Relaxed surfaces of MgV2O6 (C2/m)

Miller indices refer to the conventional cell with roughly a = 9.2 Å, b = 3.5 Å, c = 6.7 Å, beta = 111.8°. A slab's termination, or an adsorbate's site, needn't be the most stable one. Unless it was free, the lattice is the bulk crystal's, which may come from another functional.

A (310) slab (6 Mg, 36 O and 12 V atoms), relaxed in r2SCAN+U:
54
Lattice="6.7625 0 0 1.725 6.7439 0 0 0 27.464" pbc="T T F"
O 5.371 0.776 6.445
Mg 7.077 5.709 7.238
O 1.848 4.705 7.785
V 5.128 1.627 7.877
O 3.692 2.666 7.893
O 5.34 5.059 7.955
O 6.463 2.441 8.356
O 4.967 0.194 8.912
V 2.818 3.881 8.854
V 5.445 5.712 9.503
O 1.901 3.072 9.93
O 3.627 5.144 9.919
Mg 6.737 2.717 10.413
O 3.038 0.374 10.536
O 6.4 4.779 10.494
O 0.249 0.667 10.554
O 4.743 2.43 10.675
V 2.999 6.426 11.311
V 3.789 1.572 11.711
O 2.06 5.406 12.252
O 7.061 3.094 12.51
O 1.912 0.86 12.573
Mg 6.821 5.279 12.607
O 4.804 0.692 12.706
O 3.143 2.897 12.754
O 4.809 5.033 12.792
V 1.262 2.235 13.576
V 3.783 4.253 13.833
O 6.999 1.454 14.617
O 1.901 3.591 14.654
O 7.003 5.796 14.703
Mg 4.986 1.209 14.801
O 3.132 5.627 14.835
O 4.747 3.394 14.899
O 2.985 1.081 15.157
V 8.018 4.916 15.697
V 2.045 0.061 16.097
O 7.065 4.058 16.733
O 5.407 1.709 16.915
O 4.795 5.82 16.855
O 2.007 6.113 16.873
Mg 5.07 3.771 16.996
O 1.418 1.343 17.49
O 3.143 3.416 17.478
V 6.362 0.776 17.906
O 6.841 6.294 18.496
V 2.226 2.606 18.555
O 5.344 4.047 19.053
O 6.467 1.428 19.454
O 1.353 3.822 19.516
V 6.679 4.861 19.532
O 3.197 1.783 19.624
Mg 4.731 0.779 20.171
O 6.436 5.712 20.963

A (111) slab (5 Mg, 30 O and 10 V atoms), relaxed in r2SCAN+U with the first 13 atoms held:
45
Lattice="4.9643 0 0 -1.1507 7.5042 0 0 0 26.7795" pbc="T T F"
O 2.159 6.233 11.316
O 0.951 3.78 11.375
O 1.664 1.954 12.696
O 3.61 4.084 12.752
O -0.695 7.005 12.755
V 0.15 3.431 12.991
Mg 2.614 5.734 13.39
V 1.265 0.532 13.788
O 0.96 4.463 14.024
O 1.619 7.383 14.027
O -0.248 2.009 14.083
O 0.465 0.184 15.404
O 3.07 5.234 15.463
O 3.528 5.528 6.851
O 2.398 0.131 6.986
O 2.435 2.973 7.25
V 2.536 6.799 7.601
Mg 1.171 1.626 8.037
V 3.37 4.056 8.026
O -0.112 3.333 8.183
O 4.627 0.357 8.536
O 1.93 5.556 8.659
O 2.753 3.704 9.846
O 1.639 1.25 10.033
O -0.203 5.834 10.123
V 1.3 5.2 10.336
Mg 4.95 0.009 10.681
V 2.455 2.338 11.019
O 3.959 1.686 11.257
O 2.42 2.278 15.523
V 3.924 1.625 15.761
Mg 1.429 3.955 16.099
V 3.929 6.268 16.443
O -0.223 2.714 16.747
O 0.468 5.634 16.656
O 3.626 0.259 16.934
O 3.299 5.911 18.12
O 1.753 3.606 18.244
O 1.527 0.631 18.597
Mg 0.244 2.338 18.743
V 1.859 7.412 18.753
V 2.693 4.668 19.178
O 3.944 0.991 19.529
O 3.982 3.833 19.794
O 1.701 5.94 19.928

A (20-1) slab (3 Mg, 18 O and 6 V atoms), relaxed in r2SCAN+U:
27
Lattice="3.4505 0 0 1.7252 6.6384 0 0 0 29.0477" pbc="T T F"
O 3.45 4.198 7.3
V 3.45 4.024 8.862
O 3.45 2.337 9.228
O 1.725 4.577 9.298
Mg 1.725 1.589 10.161
O 3.45 0.407 10.842
O 3.45 4.951 10.893
V 1.725 5.417 11.268
O 1.725 2.831 11.705
O 1.725 5.366 12.933
V 1.725 2.677 13.357
O 1.725 1.046 13.691
O 3.45 3.164 13.743
Mg 0 0 14.524
O 1.725 3.475 15.304
O 3.45 5.593 15.357
V 3.45 3.961 15.691
O 3.45 1.273 16.115
O 3.45 3.808 17.342
V 3.45 1.222 17.78
O 1.725 1.687 18.154
O 1.725 6.231 18.205
Mg 3.45 5.05 18.886
O 3.45 2.061 19.749
O 1.725 4.301 19.82
V 1.725 2.614 20.186
O 1.725 2.44 21.747

A (11-2) slab (6 Mg, 36 O and 12 V atoms), relaxed in r2SCAN+U with the first 22 atoms held:
54
Lattice="4.9643 0 0 0.2162 8.4148 0 0 0 28.7413" pbc="T T F"
O 1.57 5.351 11.737
O 4.23 6.76 11.801
O 2.11 2.434 12.141
O 2.318 8.114 12.11
O 4.761 1.108 12.174
V 1.301 1.168 12.867
Mg 2.566 4.306 13.163
V 3.831 7.444 13.459
O 2.814 0.498 14.216
O 3.022 6.178 14.186
O 0.371 7.504 14.152
O 0.902 1.852 14.525
O 3.562 3.261 14.589
O 0.911 4.587 14.556
V 0.101 3.321 15.282
Mg 1.367 6.459 15.578
V 2.416 1.182 15.874
O 3.92 1.243 16.567
O 1.615 2.651 16.631
O 1.823 8.331 16.601
O 4.667 4.005 16.94
O 2.363 5.414 17.004
O 3.351 5.033 6.829
O 4.656 7.297 7.194
O 0.968 4.779 7.735
V 4.42 5.741 7.748
O 0.788 1.87 7.996
Mg 0.172 0.133 8.451
V 1.312 3.314 8.638
O 2.825 3.159 9.274
O 3.963 6.028 9.602
O 1.608 7.445 9.592
O 3.642 0.427 9.835
O 0.295 3.624 10.045
V 3.028 7.51 10.437
Mg 3.773 2.364 10.853
V 5.016 5.16 11.118
O 4.193 4.143 12.127
O 4.704 6.622 16.614
V 3.881 5.605 17.623
Mg 5.124 8.401 17.888
V 0.905 3.255 18.304
O 3.638 7.142 18.697
O 0.074 1.923 18.906
O 2.325 3.32 19.15
O 4.934 4.738 19.14
O 1.108 7.606 19.467
V 2.621 7.452 20.103
Mg 3.544 2.217 20.29
O 2.928 0.48 20.745
V 4.477 5.024 20.993
O 2.965 5.986 21.006
O 4.242 3.468 21.547
O 0.582 5.733 21.912

A (001) slab (3 Mg, 18 O and 6 V atoms), relaxed in r2SCAN+U:
27
Lattice="3.4505 0 0 -1.7252 4.6548 0 0 0 32.5978" pbc="T T F"
O 1.725 2.915 7.187
V 0 2.675 7.844
O 0 1.126 8.337
O 0 3.601 9.238
Mg -1.725 4.654 10.016
O 1.725 1.128 10.745
O 1.725 3.595 11.742
V 1.725 1.994 12.17
O 0 1.779 12.762
O 1.725 0.375 13.565
V 0 0.16 14.156
O 1.725 3.209 14.567
O 0 1.021 15.586
Mg 1.725 2.149 16.299
O 0 3.276 17.012
O 1.725 1.088 18.031
V 0 4.137 18.442
O 1.725 3.923 19.033
O 0 2.519 19.836
V 1.725 2.304 20.428
O 1.725 0.702 20.856
O 1.725 3.17 21.853
Mg 0 4.299 22.582
O 0 0.697 23.36
O 0 3.172 24.261
V 0 1.623 24.754
O 1.725 1.382 25.411

A (31-3) slab (8 Mg, 48 O and 16 V atoms), relaxed in r2SCAN+U with the first 30 atoms held:
72
Lattice="6.961 0 0 -2.4114 8.0648 0 0 0 30.9274" pbc="T T F"
O -1.701 7.213 12.671
Mg 4.395 1.447 12.768
O 1.12 3.746 12.866
O 2.36 1.088 13.465
V 4.443 4.769 13.473
O 0.798 6.552 13.458
O 3.865 3.254 13.869
O 3.016 5.854 13.875
V -0.629 7.637 13.861
O 5.106 0.596 14.468
Mg 1.83 2.895 14.565
O -1.446 5.193 14.662
O -0.205 2.535 15.261
V 1.877 6.217 15.27
O -1.768 8 15.255
V 6.178 1.02 15.658
O 1.3 4.701 15.666
O 0.451 7.302 15.672
O 2.54 2.043 16.265
Mg -0.736 4.342 16.362
O 2.95 6.641 16.459
O 5.039 1.382 17.052
O 4.19 3.982 17.058
V -0.688 7.664 17.067
O 0.297 0.684 17.469
V 3.613 2.467 17.455
O -1.266 6.149 17.463
O -0.025 3.49 18.062
Mg 3.66 5.789 18.159
O 2.796 0.023 18.256
O -0.404 2.83 7.33
O 0.352 5.356 7.836
V 0.367 3.763 8.346
O 2.041 3.165 8.687
O 4.102 4.568 9.013
O 2.929 0.516 9.144
Mg 0.151 6.715 9.173
V 2.553 1.967 9.853
O -0.546 3.851 9.991
O -1.664 6.642 10.032
V 4.844 4.993 10.329
O 1.002 1.781 10.699
O 1.028 5.913 10.802
O 3.713 2.361 10.995
Mg -0.034 0.126 11.165
O 3.486 5.245 11.613
O 2.571 7.805 11.679
V 0.028 3.178 11.758
O 5.633 4.369 12.128
V 2.023 6.26 12.057
O 6.286 1.85 12.437
O 1.77 5.386 18.49
O 2.423 2.867 18.799
V 6.032 0.977 18.87
V 1.066 4.059 19.169
O 3.073 7.496 19.248
O 4.57 1.991 19.314
Mg 1.128 7.11 19.763
O 4.342 4.875 19.933
O 0.066 1.323 20.125
O 0.092 5.455 20.229
V 3.211 2.244 20.598
O 2.758 0.595 20.895
O 1.64 3.386 20.937
V -1.459 5.27 21.075
Mg 0.943 0.521 21.755
O -1.835 6.721 21.783
O 3.954 2.669 21.914
O -0.947 4.072 22.24
V 0.727 3.474 22.581
O 0.742 1.88 23.091
O 1.499 4.407 23.597

A (40-3) slab (7 Mg, 42 O and 14 V atoms), relaxed in r2SCAN+U:
63
Lattice="3.4505 0 0 1.7252 15.4256 0 0 0 29.7765" pbc="T T F"
O 3.45 5.955 7.296
O 3.45 3.617 8.594
V 3.45 5.329 8.742
O 3.45 14.723 8.953
Mg 1.725 2.525 9.222
O 1.725 5.755 9.308
O 1.725 12.713 9.253
O 3.45 1.227 9.419
V 1.725 14.942 9.528
O 1.725 10.31 10.498
V 1.725 12.004 10.711
O 3.45 5.829 10.894
O 1.725 3.38 11.037
O 1.725 14.609 11.146
Mg 3.45 9.222 11.164
O 1.725 7.909 11.341
O 3.45 12.285 11.276
V 1.725 6.212 11.35
O 1.725 1.169 12.492
V 1.725 2.828 12.59
O 1.725 5.722 12.935
O 1.725 12.145 12.873
O 3.45 9.874 13.026
Mg 1.725 15.369 13.011
O 3.45 3.235 13.092
V 3.45 12.49 13.388
O 3.45 14.155 13.521
O 3.45 7.617 14.45
V 3.45 9.278 14.58
O 1.725 3.103 14.69
O 3.45 0.825 14.836
Mg 1.725 6.362 14.888
O 3.45 11.899 14.941
O 1.725 9.621 15.086
V 3.45 3.447 15.196
O 3.45 5.107 15.326
O 1.725 13.994 16.255
V 3.45 0.235 16.389
O 3.45 9.489 16.685
O 3.45 2.851 16.75
O 1.725 7.002 16.841
Mg 3.45 12.781 16.766
O 1.725 0.579 16.904
V 1.725 9.896 17.187
O 1.725 11.555 17.284
O 1.725 4.815 18.436
V 1.725 6.512 18.426
O 3.45 0.439 18.5
Mg 3.45 3.502 18.612
O 3.45 13.541 18.63
O 1.725 9.344 18.74
O 3.45 6.895 18.882
V 1.725 0.72 19.065
O 1.725 2.414 19.278
V 3.45 13.208 20.249
O 3.45 11.497 20.358
O 1.725 0.011 20.524
O 1.725 6.969 20.468
Mg 1.725 10.199 20.554
O 1.725 13.426 20.824
V 3.45 7.395 21.035
O 3.45 9.107 21.183
O 3.45 6.769 22.481

A (201) slab (4 Mg, 24 O and 8 V atoms), relaxed in r2SCAN+U:
36
Lattice="3.4505 0 0 -1.7252 9.5252 0 0 0 27.3454" pbc="T T F"
O 0 2.938 7.366
O 0 7.766 8.658
O 0 0.288 8.869
V 0 2.528 8.883
O 1.725 1.896 9.204
V 0 9.307 9.297
Mg 0 5.999 9.569
O 0 4.04 9.755
O 1.725 6.375 10.513
O 0 9.08 10.962
O 0 1.842 11.539
O 1.725 3.951 11.953
V 0 3.353 12.168
V 1.725 6.071 12.187
Mg 1.725 9.494 12.237
O 0 5.568 12.345
O 1.725 7.571 12.926
O 1.725 0.356 13.507
O 0 3.143 13.839
O 1.725 5.454 14.419
O 0 7.456 15.001
Mg 1.725 3.531 15.109
V 1.725 0.146 15.177
V 1.725 6.954 15.158
O 1.725 9.074 15.393
O 1.725 1.657 15.806
O 0 3.945 16.384
O 1.725 6.65 16.832
O 0 8.985 17.59
Mg 0 7.026 17.776
V 0 3.717 18.048
O 0 1.604 18.141
V 1.725 0.972 18.462
O 1.725 3.212 18.477
O 0 5.258 18.688
O 1.725 0.561 19.98

A (110) slab (4 Mg, 24 O and 8 V atoms), relaxed in r2SCAN+U:
36
Lattice="4.9643 0 0 -2.3498 6.3411 0 0 0 26.4072" pbc="T T F"
O 1.308 3.665 7.397
O 1.566 0.851 7.468
V 2.353 2.216 7.897
O 3.996 1.827 7.996
O -1.15 4.64 8.371
Mg 0.047 0.043 8.557
V 0.316 4.064 8.857
O 1.814 2.551 9.517
O 1.104 5.42 9.488
O -0.209 3.272 10.534
O 0.471 0.426 10.564
V 1.303 1.78 11.102
O 2.793 1.252 11.578
Mg 1.45 5.834 11.608
O 2.425 4.063 11.726
V -0.984 3.626 12.128
O 0.45 2.197 12.618
O -0.227 5.012 12.66
O 1.859 6.337 13.747
O 3.531 2.811 13.79
V 0.001 1.382 14.279
O 1.556 0.945 14.681
O 1.188 3.756 14.829
Mg 0.181 5.515 14.8
V 2.678 3.228 15.305
O -1.454 4.582 15.843
O 4.19 1.736 15.873
O 2.167 2.457 16.89
O 0.528 5.929 16.919
V 3.665 0.944 17.55
Mg -1.03 4.965 17.851
O 0.167 0.368 18.036
O -0.015 3.181 18.411
V 1.628 2.792 18.511
O 2.416 4.157 18.939
O 2.673 1.343 19.011

A (31-1) slab (6 Mg, 36 O and 12 V atoms), relaxed in r2SCAN+U:
54
Lattice="6.961 0 0 -4.2413 6.2967 0 0 0 28.8519" pbc="T T F"
O 4.509 3.594 7.319
O 0.161 2.983 7.648
O 6.728 0.263 8.233
V -1.381 3.647 8.477
V 0.569 1.632 8.722
O -0.986 5.261 8.887
Mg 0.902 5.744 9.007
O 1.966 1.311 9.583
O 1.747 4.125 9.627
O -0.585 2.322 9.863
O 4.308 3.342 9.947
O 4.579 0.487 10.67
V 2.835 3.944 10.84
Mg -1.695 6.087 10.793
V 5.157 1.97 11.207
O -3.679 5.486 11.318
O -0.905 4.49 11.843
O 3.756 2.641 12.12
O 1.59 3.469 12.173
O -0.71 1.69 12.417
O 2.018 0.691 12.885
V 0.141 4.138 13.075
Mg 0.007 0 13.283
V 2.571 2.143 13.471
O 0.712 5.604 13.63
O 3.445 4.644 14.184
O 1.175 2.799 14.426
O -1.021 3.661 14.426
O 3.671 1.815 14.668
O -0.558 0.856 15.222
V -2.417 4.317 15.381
Mg 4.388 0.163 15.569
V 0.013 2.321 15.777
O -1.864 5.769 15.967
O 0.864 4.77 16.435
O -1.436 2.991 16.679
O 3.36 3.818 16.731
O 1.059 1.969 17.009
O 3.833 0.974 17.534
V 1.958 4.49 17.645
V 4.28 2.515 18.012
Mg 1.849 0.373 18.059
O 2.536 5.973 18.182
O 2.807 3.118 18.905
O 0.739 4.137 18.989
O 5.368 2.334 19.225
O -1.812 5.149 19.269
Mg 6.213 0.715 19.845
O 1.14 1.199 19.964
V -0.415 4.827 20.13
V 1.535 2.813 20.375
O 0.387 6.196 20.618
O -0.007 3.477 21.204
O 2.607 2.865 21.533

A (311) slab (6 Mg, 36 O and 12 V atoms), relaxed in r2SCAN+U with the first 20 atoms held:
54
Lattice="6.961 0 0 0.8897 7.5396 0 0 0 27.7503" pbc="T T F"
V 2.672 4.656 11.456
O 1.533 3.436 12.223
V 2.613 1.607 12.449
O 5.995 4.386 12.615
O 3.25 5.491 12.782
Mg 5.285 6.263 12.914
O 7.321 7.036 13.047
O 3.685 0.601 13.213
V 7.068 3.38 13.379
O 1.187 1.551 13.605
O 5.929 2.159 14.145
V 0.047 0.331 14.372
O 3.43 3.109 14.537
O 0.684 4.215 14.704
Mg 2.72 4.987 14.836
O 4.755 5.759 14.969
O 2.01 6.864 15.135
V 4.502 2.103 15.301
O 5.582 0.275 15.528
V 5.332 6.594 16.294
O 1.373 4.999 7.508
O 4.133 7.145 8.81
O 4.384 2.204 9.025
V 0.921 4.698 8.985
O 6.855 6.675 8.955
O 6.085 4.321 9.262
Mg 2.6 1.432 9.355
O 1.646 3.213 9.388
V 5.316 6.22 9.536
V 5.087 3.032 10.23
O 4.048 4.786 10.325
O 1.565 5.673 10.575
O 6.19 1.975 10.922
Mg 7.542 7.505 10.962
O 5.573 6.87 11.083
O 1.9 0.779 11.157
O 3.682 2.818 11.547
O 3.433 0.893 16.203
O 5.215 2.931 16.593
O 2.432 4.38 16.667
O 0.925 1.736 16.829
Mg 0.463 3.745 16.788
O 6.44 5.577 17.175
O 3.957 6.464 17.426
V 2.028 0.678 17.52
V 2.689 5.03 18.214
O 5.469 0.498 18.362
Mg 4.515 2.278 18.395
O 1.92 6.929 18.488
O 2.731 1.507 18.725
O 1.149 4.575 18.795
V 7.083 6.552 18.765
O 3.872 4.105 18.94
O 6.631 6.251 20.242

A (312) slab (7 Mg, 42 O and 14 V atoms), relaxed in r2SCAN+U with the first 25 atoms held:
63
Lattice="6.961 0 0 -3.5057 9.023 0 0 0 26.8213" pbc="T T F"
O -2.796 7.252 11.113
O 1.42 8.297 11.511
V -1.723 6.107 11.644
Mg 0 0 11.805
V 5.178 2.917 11.965
O 2.035 0.726 12.098
O 4.099 4.751 12.133
O 6.251 1.771 12.496
O 1.6 5.596 12.719
O 3.752 2.615 13.082
O -1.146 6.64 13.117
V 2.672 4.45 13.25
Mg 0.89 7.367 13.411
V 2.613 1.26 13.571
O 1.533 3.095 13.739
O 2.925 8.093 13.705
O 3.685 0.114 14.103
O -0.966 3.939 14.325
O 1.187 0.959 14.689
O 3.25 4.984 14.723
V 0.107 2.793 14.856
Mg -1.676 5.71 15.017
V 3.502 8.626 15.177
O 0.36 6.436 15.311
O -2.386 7.481 15.709
O 2.572 5.913 7.035
O 6.131 1.626 7.722
O -2.745 7.978 7.85
V 3.29 6.344 8.362
V 6.779 0.285 8.493
Mg 5.392 3.305 8.728
O 4.379 5.078 8.716
O 1.977 8.176 8.797
O 0.253 4.02 8.885
O -0.322 8.974 9.621
O 1.944 5.976 9.72
O 0.49 0.864 9.947
V 0.743 7.806 10.069
V 0.86 4.644 10.266
Mg 2.414 1.615 10.378
O 4.561 2.413 10.452
O -0.328 6.395 10.464
O 1.901 3.467 10.86
O -0.672 4.263 11.413
O 5.957 1.447 15.409
O 3.385 2.243 15.961
O 0.724 3.297 16.37
Mg 2.871 4.095 16.443
O 2.107 8.338 16.358
V 4.426 1.066 16.556
V 1.036 6.927 16.752
O 4.795 4.846 16.875
O -0.165 8.757 17.102
O 2.101 5.759 17.2
O 5.032 1.69 17.936
O -0.197 6.557 18.024
O 0.906 0.632 18.106
Mg -0.106 2.405 18.094
V -1.493 5.425 18.328
V -1.511 8.389 18.459
O -2.437 6.755 18.971
O -0.846 4.084 19.1
O -0.792 8.82 19.787
